Relaxed surfaces of Li5Be2Si2 (P-3m1)

Miller indices refer to the conventional cell with roughly a = 3.9 Å, c = 7.9 Å. A slab's termination, or an adsorbate's site, needn't be the most stable one. Unless it was free, the lattice is the bulk crystal's, which may come from another functional.

A (0001) slab (4 Be, 10 Li and 4 Si atoms), relaxed in r2SCAN:
18
Lattice="4.0166 0 0 -2.0083 3.4785 0 0 0 28.9165" pbc="T T F"
Li 2.008 1.16 6.968
Be 0 0 8.245
Si 0 2.319 8.375
Li 2.008 1.16 9.563
Li 0 0 10.762
Li 0 2.319 11.479
Si 2.008 1.16 12.399
Be 0 0 13.154
Li 0 2.319 13.985
Li 2.008 1.16 14.931
Be 0 0 15.762
Si 0 2.319 16.517
Li 2.008 1.16 17.438
Li 0 0 18.154
Li 0 2.319 19.353
Si 2.008 1.16 20.541
Be 0 0 20.671
Li 0 2.319 21.949
